Relaxed structures: Nb8Au

Biaxial strain was applied to Nb8Au in the (001) plane. Positive strain is tensile. The atoms and the rest of the lattice relaxed, so that the only stress is the imposed one.

Nb8Au (I4/mmm), relaxed in PBEsol:
{"group": "I4/mmm", "cell": {"a": 9.664, "c": 3.366}, "sites": [["Au", "2a", 0, 0, 0], ["Nb", "8h", 0.1687, 0.1687, 0.5], ["Nb", "8i", 0, 0.3316, 0]]}

Nb8Au (I4/mmm), relaxed in HSE06:
{"group": "I4/mmm", "cell": {"a": 9.703, "c": 3.394}, "sites": [["Au", "2a", 0, 0, 0], ["Nb", "8h", 0.1693, 0.1693, 0.5], ["Nb", "8i", 0, 0.3317, 0]]}

Nb8Au (I4/mmm), relaxed in HSE12s:
{"group": "I4/mmm", "cell": {"a": 9.698, "c": 3.395}, "sites": [["Au", "2a", 0, 0, 0], ["Nb", "8h", 0.1692, 0.1692, 0.5], ["Nb", "8i", 0, 0.3317, 0]]}

Nb8Au (I4/mmm), -2% biaxial strain in the (001) plane, relaxed in r2SCAN:
{"group": "I4/mmm", "cell": {"a": 9.544, "c": 3.48}, "sites": [["Au", "2a", 0, 0, 0], ["Nb", "8h", 0.1682, 0.1682, 0.5], ["Nb", "8i", 0, 0.3311, 0]]}

Nb8Au (I4/mmm), -2% biaxial strain in the (001) plane, relaxed in PBEsol:
{"group": "I4/mmm", "cell": {"a": 9.47, "c": 3.443}, "sites": [["Au", "2a", 0, 0, 0], ["Nb", "8h", 0.1682, 0.1682, 0.5], ["Nb", "8i", 0, 0.331, 0]]}

Nb8Au (I4/mmm), -2% biaxial strain in the (001) plane, relaxed in HSE06:
{"group": "I4/mmm", "cell": {"a": 9.508, "c": 3.471}, "sites": [["Au", "2a", 0, 0, 0], ["Nb", "8h", 0.1684, 0.1684, 0.5], ["Nb", "8i", 0, 0.3311, 0]]}

Nb8Au (I4/mmm), -2% biaxial strain in the (001) plane, relaxed in HSE12s:
{"group": "I4/mmm", "cell": {"a": 9.504, "c": 3.473}, "sites": [["Au", "2a", 0, 0, 0], ["Nb", "8h", 0.1684, 0.1684, 0.5], ["Nb", "8i", 0, 0.3311, 0]]}

Nb8Au (I4/mmm), -1% biaxial strain in the (001) plane, relaxed in r2SCAN:
{"group": "I4/mmm", "cell": {"a": 9.642, "c": 3.44}, "sites": [["Au", "2a", 0, 0, 0], ["Nb", "8h", 0.1686, 0.1686, 0.5], ["Nb", "8i", 0, 0.3314, 0]]}

Nb8Au (I4/mmm), -1% biaxial strain in the (001) plane, relaxed in PBEsol:
{"group": "I4/mmm", "cell": {"a": 9.567, "c": 3.403}, "sites": [["Au", "2a", 0, 0, 0], ["Nb", "8h", 0.1685, 0.1685, 0.5], ["Nb", "8i", 0, 0.3313, 0]]}

Nb8Au (I4/mmm), -1% biaxial strain in the (001) plane, relaxed in HSE06:
{"group": "I4/mmm", "cell": {"a": 9.605, "c": 3.431}, "sites": [["Au", "2a", 0, 0, 0], ["Nb", "8h", 0.1689, 0.1689, 0.5], ["Nb", "8i", 0, 0.3314, 0]]}

Nb8Au (I4/mmm), -1% biaxial strain in the (001) plane, relaxed in HSE12s:
{"group": "I4/mmm", "cell": {"a": 9.601, "c": 3.433}, "sites": [["Au", "2a", 0, 0, 0], ["Nb", "8h", 0.1688, 0.1688, 0.5], ["Nb", "8i", 0, 0.3314, 0]]}

Nb8Au (I4/mmm), +1% biaxial strain in the (001) plane, relaxed in r2SCAN:
{"group": "I4/mmm", "cell": {"a": 9.836, "c": 3.367}, "sites": [["Au", "2a", 0, 0, 0], ["Nb", "8h", 0.1691, 0.1691, 0.5], ["Nb", "8i", 0, 0.3319, 0]]}

Nb8Au (I4/mmm), +1% biaxial strain in the (001) plane, relaxed in PBEsol:
{"group": "I4/mmm", "cell": {"a": 9.76, "c": 3.331}, "sites": [["Au", "2a", 0, 0, 0], ["Nb", "8h", 0.169, 0.169, 0.5], ["Nb", "8i", 0, 0.3319, 0]]}

Nb8Au (I4/mmm), +1% biaxial strain in the (001) plane, relaxed in HSE06:
{"group": "I4/mmm", "cell": {"a": 9.8, "c": 3.358}, "sites": [["Au", "2a", 0, 0, 0], ["Nb", "8h", 0.1696, 0.1696, 0.5], ["Nb", "8i", 0, 0.3319, 0]]}

Nb8Au (I4/mmm), +1% biaxial strain in the (001) plane, relaxed in HSE12s:
{"group": "I4/mmm", "cell": {"a": 9.795, "c": 3.359}, "sites": [["Au", "2a", 0, 0, 0], ["Nb", "8h", 0.1695, 0.1695, 0.5], ["Nb", "8i", 0, 0.3319, 0]]}

Nb8Au (I4/mmm), +2% biaxial strain in the (001) plane, relaxed in r2SCAN:
{"group": "I4/mmm", "cell": {"a": 9.934, "c": 3.331}, "sites": [["Au", "2a", 0, 0, 0], ["Nb", "8h", 0.1694, 0.1694, 0.5], ["Nb", "8i", 0, 0.3321, 0]]}

Nb8Au (I4/mmm), +2% biaxial strain in the (001) plane, relaxed in PBEsol:
{"group": "I4/mmm", "cell": {"a": 9.857, "c": 3.298}, "sites": [["Au", "2a", 0, 0, 0], ["Nb", "8h", 0.1692, 0.1692, 0.5], ["Nb", "8i", 0, 0.3321, 0]]}

Nb8Au (I4/mmm), +2% biaxial strain in the (001) plane, relaxed in HSE06:
{"group": "I4/mmm", "cell": {"a": 9.897, "c": 3.323}, "sites": [["Au", "2a", 0, 0, 0], ["Nb", "8h", 0.1698, 0.1698, 0.5], ["Nb", "8i", 0, 0.332, 0]]}

Nb8Au (I4/mmm), +2% biaxial strain in the (001) plane, relaxed in HSE12s:
{"group": "I4/mmm", "cell": {"a": 9.892, "c": 3.323}, "sites": [["Au", "2a", 0, 0, 0], ["Nb", "8h", 0.1698, 0.1698, 0.5], ["Nb", "8i", 0, 0.332, 0]]}

Nb8Au (I4/mmm), +2% biaxial strain in the (001) plane, other dimensions held, relaxed in r2SCAN:
{"group": "I4/mmm", "cell": {"a": 9.934, "c": 3.403}, "sites": [["Au", "2a", 0, 0, 0], ["Nb", "8h", 0.1695, 0.1695, 0.5], ["Nb", "8i", 0, 0.3321, 0]]}

Nb8Au (I4/mmm), +2% biaxial strain in the (001) plane, other dimensions held, relaxed in PBEsol:
{"group": "I4/mmm", "cell": {"a": 9.857, "c": 3.366}, "sites": [["Au", "2a", 0, 0, 0], ["Nb", "8h", 0.1693, 0.1693, 0.5], ["Nb", "8i", 0, 0.332, 0]]}

Nb8Au (I4/mmm), +2% biaxial strain in the (001) plane, other dimensions held, relaxed in HSE06:
{"group": "I4/mmm", "cell": {"a": 9.897, "c": 3.394}, "sites": [["Au", "2a", 0, 0, 0], ["Nb", "8h", 0.17, 0.17, 0.5], ["Nb", "8i", 0, 0.3321, 0]]}

Nb8Au (I4/mmm), +2% biaxial strain in the (001) plane, other dimensions held, relaxed in HSE12s:
{"group": "I4/mmm", "cell": {"a": 9.892, "c": 3.395}, "sites": [["Au", "2a", 0, 0, 0], ["Nb", "8h", 0.1699, 0.1699, 0.5], ["Nb", "8i", 0, 0.3321, 0]]}
